Relaxed structures from a DFT study of the aqueous cleavage of the Ti-N bond of TiF3-NH2 (a cluster model of the oxidised surface of a nitride of Ti) by F⁻; 3 further explicit waters

They can include metastable forms and fragments. Learned potentials proposed many of the starting structures.

The reactants' complex (4 F, 8 H, 1 N, 3 O and 1 Ti atoms, charge -1, singlet), relaxed in B3LYP-D4 in a continuum of water:
17
pbc="F F F"
F -1.348 2.604 1.767
Ti -0.245 1.68 0.568
F 1.423 0.762 0.505
F 0.634 3.274 0.094
N -0.769 -0.046 1.855
F -0.972 -2.576 0.121
O -1.145 1.235 -0.767
O 2.15 -0.835 -1.538
O -0.54 -1.18 -1.791
H -0.692 -0.944 1.362
H -0.163 -0.1 2.678
H -1.73 0.019 2.201
H -0.821 -0.273 -1.486
H 1.992 -0.213 -0.791
H 2.571 -0.3 -2.228
H -0.793 -1.995 -0.713
H 0.449 -1.112 -1.836

The products' complex (4 F, 8 H, 1 N, 3 O and 1 Ti atoms, charge -1, singlet), relaxed in B3LYP-D4 in a continuum of water:
17
pbc="F F F"
F -0.869 0.123 1.974
Ti 0.701 1.215 1.688
F 1.557 -0.461 1.237
F -0.045 2.391 2.969
N 0.401 -1.486 -1.019
F 2.41 1.78 2.27
O 0.449 1.958 0.206
O 0.452 1.041 -2.313
O -2.123 -1.528 0.315
H 0.975 -1.244 -0.184
H -0.576 -1.642 -0.69
H 0.766 -2.32 -1.488
H -2.83 -1.035 -0.129
H 0.432 1.451 -1.405
H -0.382 1.308 -2.728
H -1.73 -0.889 0.959
H 0.412 -0.662 -1.661

An intermediate (4 F, 8 H, 1 N, 3 O and 1 Ti atoms, charge -1, singlet), relaxed in B3LYP-D4 in a continuum of water:
17
pbc="F F F"
F 0.738 -2.867 0.198
Ti -0.11 -1.224 -0.055
F 1.138 -0.386 1.07
F -1.192 0.358 0.071
N -1.143 -1.696 1.955
F -1.575 -2.115 -0.81
O 1.74 1.752 -2.017
O -0.044 2.758 -0.198
O 0.702 -0.746 -1.617
H -1.307 -0.847 2.502
H -2.051 -2.147 1.823
H 2.634 1.84 -1.653
H 1.151 2.214 -1.37
H -0.687 3.379 -0.572
H -0.539 1.915 -0.073
H -0.58 -2.322 2.536
H 1.125 0.135 -1.79

A reactant or product on its own (3 F, 2 H, 1 N and 1 Ti atoms, singlet), relaxed in B3LYP-D4 in a continuum of water:
7
pbc="F F F"
N 1.036 0.097 -0.439
Ti -0.671 -0.037 0.241
F -1.174 1.593 0.752
F -1.703 -0.79 -1.002
F -0.643 -1.096 1.694
H 1.429 -0.546 -1.132
H 1.726 0.779 -0.114

A reactant or product on its own (4 F and 1 Ti atoms, singlet), relaxed in B3LYP-D4 in a continuum of water:
5
pbc="F F F"
F -1.27 -1.212 -0.129
Ti -0.001 0.001 0.001
F 0.431 0.217 1.694
F 1.41 -0.535 -0.904
F -0.571 1.529 -0.662
